Relaxed structures from a DFT study of the recoil ejection of H from the surface of initially bare Ru(0001), then modified (added H: 4.0 per nm²)

They can include metastable forms, forms that only their symmetry keeps from distorting, and reference structures, such as a clean host or a free molecule. Many lattices were held, and may come from another functional. Learned potentials proposed many of the starting structures, and made any amorphous part.

A slab (3 H and 60 Ru atoms), relaxed in r2SCAN with the first 24 atoms held:
63
Lattice="9.3427 0 0 -4.6713 8.091 0 0 0 23.5" pbc="T T F"
Ru 3.114 0 2
Ru 7.786 0 2
Ru 0.779 1.349 2
Ru 5.45 1.349 2
Ru -1.557 2.697 2
Ru 3.114 2.697 2
Ru 0.779 4.045 2
Ru 5.45 4.045 2
Ru -1.557 5.394 2
Ru 3.114 5.394 2
Ru -3.893 6.742 2
Ru 0.779 6.742 2
Ru 1.557 0 4.126
Ru 6.229 0 4.126
Ru -0.779 1.349 4.126
Ru 3.893 1.349 4.126
Ru 1.557 2.697 4.126
Ru 6.229 2.697 4.126
Ru -0.779 4.045 4.126
Ru 3.893 4.045 4.126
Ru -3.114 5.394 4.126
Ru 1.557 5.394 4.126
Ru -0.779 6.742 4.126
Ru 3.893 6.742 4.126
Ru 5.446 4.041 6.25
Ru 0.775 1.344 6.25
Ru 5.444 1.339 6.269
Ru 3.11 2.69 6.254
Ru 7.783 2.692 6.25
Ru 0.773 4.036 6.269
Ru -1.561 5.387 6.254
Ru 3.112 5.389 6.25
Ru 0.775 6.738 6.25
Ru 5.444 6.733 6.269
Ru -1.559 8.086 6.25
Ru 3.11 8.084 6.254
Ru 1.559 0.004 8.402
Ru -0.779 1.349 8.369
Ru 3.888 1.348 8.407
Ru 1.559 2.693 8.407
Ru 6.231 2.701 8.402
Ru -0.783 4.046 8.407
Ru 3.893 4.046 8.369
Ru -3.112 5.39 8.407
Ru 1.559 5.398 8.402
Ru -0.779 6.743 8.369
Ru 3.888 6.743 8.407
Ru 1.559 8.087 8.407
Ru 7.792 0.011 10.482
Ru 0.759 1.332 10.473
Ru 5.455 1.357 10.452
Ru 3.121 2.708 10.482
Ru 7.781 2.672 10.473
Ru 5.431 4.029 10.473
Ru 0.783 4.054 10.452
Ru -1.551 5.405 10.482
Ru 3.11 5.369 10.473
Ru 0.759 6.726 10.473
Ru -3.888 6.751 10.452
Ru -1.562 8.066 10.473
H 2.337 1.351 11.54
H -2.334 4.048 11.54
H 2.337 6.745 11.54
